Relaxed structures from a DFT study of these cases:
- a layer of atomic H on the Al-terminated RuAl(100) surface; 9.8 H atoms/nm²
- subsurface interstitial H under the Al-terminated RuAl(100) surface
- inward diffusion of H at the Al-terminated RuAl(100) surface
- outward diffusion of H at the Al-terminated RuAl(100) surface
- the transition state for diffusion of H into the Al-terminated RuAl(100) surface

They can include metastable forms, forms that only their symmetry keeps from distorting, and reference structures, such as a clean host or a free molecule. Many lattices were held, and may come from another functional. Learned potentials proposed many of the starting structures, and made any amorphous part.

A slab (40 Al, 7 H and 32 Ru atoms), relaxed in rev-vdW-DF2 with the first 24 atoms held:
79
Lattice="8.4615 0 0 0 8.4615 0 0 0 25.5" pbc="T T F"
Al 0 0 5.5
Al 4.231 0 5.5
Al 2.115 2.115 5.5
Al 6.346 2.115 5.5
Al 0 4.231 5.5
Al 4.231 4.231 5.5
Al 2.115 6.346 5.5
Al 6.346 6.346 5.5
Ru 2.115 0 6.996
Ru 6.346 0 6.996
Ru 0 2.115 6.996
Ru 4.231 2.115 6.996
Ru 2.115 4.231 6.996
Ru 6.346 4.231 6.996
Ru 0 6.346 6.996
Ru 4.231 6.346 6.996
Al 0 0 8.492
Al 4.231 0 8.492
Al 2.115 2.115 8.492
Al 6.346 2.115 8.492
Al 0 4.231 8.492
Al 4.231 4.231 8.492
Al 2.115 6.346 8.492
Al 6.346 6.346 8.492
Ru 2.115 0 9.986
Ru 6.346 -0.001 9.989
Ru -0.001 2.114 9.984
Ru 4.229 2.114 9.984
Ru 2.116 4.231 9.984
Ru 6.346 4.229 9.985
Ru 0 6.347 9.984
Ru 4.23 6.348 9.985
Al 4.229 0.001 11.481
Al 2.112 2.113 11.477
Al 6.344 2.11 11.477
Al 0.001 4.229 11.475
Al 4.231 4.232 11.478
Al 2.116 6.349 11.478
Al 6.347 6.346 11.477
Al -0.001 8.46 11.483
Ru 2.117 0.002 12.993
Ru 4.227 2.11 12.969
Ru 8.456 2.107 12.974
Ru 2.115 4.232 12.971
Ru 6.348 4.229 12.955
Ru 0.002 6.349 12.973
Ru 4.233 6.357 12.976
Ru 6.339 8.452 12.998
Al 2.114 2.12 14.44
Al 6.336 2.073 14.441
Al 0.021 4.229 14.436
Al 4.21 4.241 14.449
Al 2.127 6.354 14.442
Al 6.354 6.367 14.449
Al 4.236 0.01 14.508
Al 8.446 8.457 14.49
Ru 6.317 4.216 15.885
Ru 2.114 0.003 16.049
Ru 4.23 2.148 16.008
Ru 8.448 2.092 16.002
Ru 2.145 4.25 16.035
Ru 4.254 6.347 16.046
Ru 0.023 6.359 16.005
Ru 6.336 8.455 16.197
H 5.146 7.323 17.116
Al 2.092 2.148 17.212
Al 6.34 2.211 17.249
Al 8.4 4.206 17.195
Al 2.141 6.351 17.243
Al 6.482 6.143 17.289
Al 4.295 4.226 17.52
Al 0.017 8.452 17.538
Al 4.114 0.263 17.599
H 2.133 4.246 17.723
H 2.1 8.404 17.723
H 6.443 0.242 17.847
H 0.124 0.004 19.149
H 4.236 4.236 19.138
H 4.149 0.044 19.189

A slab (40 Al, 7 H and 32 Ru atoms), relaxed in rev-vdW-DF2 with the first 24 atoms held:
79
Lattice="8.4615 0 0 0 8.4615 0 0 0 25.5" pbc="T T F"
Al 0 0 5.5
Al 4.231 0 5.5
Al 2.115 2.115 5.5
Al 6.346 2.115 5.5
Al 0 4.231 5.5
Al 4.231 4.231 5.5
Al 2.115 6.346 5.5
Al 6.346 6.346 5.5
Ru 2.115 0 6.996
Ru 6.346 0 6.996
Ru 0 2.115 6.996
Ru 4.231 2.115 6.996
Ru 2.115 4.231 6.996
Ru 6.346 4.231 6.996
Ru 0 6.346 6.996
Ru 4.231 6.346 6.996
Al 0 0 8.492
Al 4.231 0 8.492
Al 2.115 2.115 8.492
Al 6.346 2.115 8.492
Al 0 4.231 8.492
Al 4.231 4.231 8.492
Al 2.115 6.346 8.492
Al 6.346 6.346 8.492
Ru 2.114 0.001 9.986
Ru 6.348 0.001 9.986
Ru 0 2.113 9.985
Ru 4.23 2.116 9.987
Ru 2.114 4.231 9.986
Ru 6.345 4.23 9.987
Ru 0 6.348 9.985
Ru 4.23 6.348 9.984
Al 4.231 0.01 11.473
Al 2.115 2.111 11.48
Al 6.347 2.112 11.48
Al 4.227 4.233 11.474
Al 8.455 4.23 11.471
Al 6.349 6.348 11.476
Al 2.11 6.35 11.477
Al 0.002 8.46 11.484
Ru 2.121 0 12.997
Ru 0.005 2.109 12.978
Ru 4.23 2.106 12.978
Ru 2.091 4.231 12.971
Ru 6.35 4.229 12.963
Ru 0 6.347 12.978
Ru 4.226 6.379 12.957
Ru 6.346 8.458 12.988
Al 4.18 4.282 14.331
Al 6.357 2.081 14.442
Al 6.343 6.366 14.446
Al 2.118 2.115 14.456
Al 0.012 4.225 14.46
Al 2.12 6.342 14.457
Al 0 8.454 14.496
Al 4.243 8.457 14.513
H 4.702 3.696 15.947
Ru 6.318 4.232 15.948
Ru 0.004 2.102 16.023
Ru 0.002 6.337 16.026
Ru 4.246 6.325 16.032
Ru 4.23 2.098 16.061
Ru 2.152 4.213 16.076
Ru 2.125 8.458 16.058
Ru 6.356 8.457 16.093
Al 8.405 4.219 17.243
Al 2.127 6.345 17.237
Al 2.112 2.097 17.265
Al 6.369 2.157 17.275
Al 6.355 6.293 17.261
Al 0.005 8.448 17.518
Al 4.246 8.419 17.533
Al 4.255 4.328 17.675
H 2.125 8.442 17.733
H 2.118 4.191 17.763
H 6.358 8.457 17.767
H 0.042 8.448 19.133
H 4.209 8.427 19.147
H 4.206 4.221 19.278

A slab (40 Al, 7 H and 32 Ru atoms), relaxed in rev-vdW-DF2 with the first 24 atoms held:
79
Lattice="8.4615 0 0 0 8.4615 0 0 0 25.5" pbc="T T F"
Al 0 0 5.5
Al 4.231 0 5.5
Al 2.115 2.115 5.5
Al 6.346 2.115 5.5
Al 0 4.231 5.5
Al 4.231 4.231 5.5
Al 2.115 6.346 5.5
Al 6.346 6.346 5.5
Ru 2.115 0 6.996
Ru 6.346 0 6.996
Ru 0 2.115 6.996
Ru 4.231 2.115 6.996
Ru 2.115 4.231 6.996
Ru 6.346 4.231 6.996
Ru 0 6.346 6.996
Ru 4.231 6.346 6.996
Al 0 0 8.492
Al 4.231 0 8.492
Al 2.115 2.115 8.492
Al 6.346 2.115 8.492
Al 0 4.231 8.492
Al 4.231 4.231 8.492
Al 2.115 6.346 8.492
Al 6.346 6.346 8.492
Ru 2.116 0.001 9.986
Ru 0.001 2.114 9.984
Ru 4.231 2.115 9.986
Ru 2.114 4.231 9.985
Ru 6.346 4.23 9.987
Ru -0.001 6.347 9.984
Ru 4.23 6.348 9.984
Ru 6.347 8.461 9.985
Al 0.001 0 11.48
Al 4.233 0.002 11.479
Al 2.117 2.117 11.477
Al 6.349 2.112 11.476
Al 4.228 4.232 11.479
Al 8.459 4.23 11.477
Al 2.113 6.348 11.475
Al 6.345 6.345 11.477
Ru 2.121 0.004 12.984
Ru 0.006 2.112 12.971
Ru 4.235 2.115 12.973
Ru 2.111 4.235 12.98
Ru 6.341 4.226 12.968
Ru 8.46 6.347 12.969
Ru 4.225 6.353 12.969
Ru 6.346 8.458 12.982
Al 2.135 2.125 14.441
Al 6.353 2.089 14.441
Al 8.46 4.229 14.447
Al 2.114 6.35 14.44
Al 6.336 6.35 14.437
Al 4.243 0.011 14.493
Al 4.202 4.239 14.464
Al 8.46 8.457 14.473
Ru 2.124 0.019 16.027
Ru 0.029 2.105 15.99
Ru 6.287 4.213 15.976
Ru 8.449 6.346 15.996
Ru 4.226 6.359 16.007
Ru 4.253 2.129 16.055
Ru 2.124 4.232 16.065
Ru 6.354 8.439 16.067
H 5.198 3.207 17.033
Al 2.139 2.114 17.243
Al 8.373 4.229 17.219
Al 6.342 6.285 17.244
Al 2.091 6.383 17.209
Al 6.5 2.047 17.28
Al 0.021 8.435 17.488
Al 4.237 8.456 17.504
Al 4.126 4.501 17.63
H 2.128 0.013 17.707
H 2.054 4.17 17.75
H 6.352 8.377 17.743
H 0.042 8.45 19.104
H 4.215 8.453 19.119
H 4.172 4.249 19.216
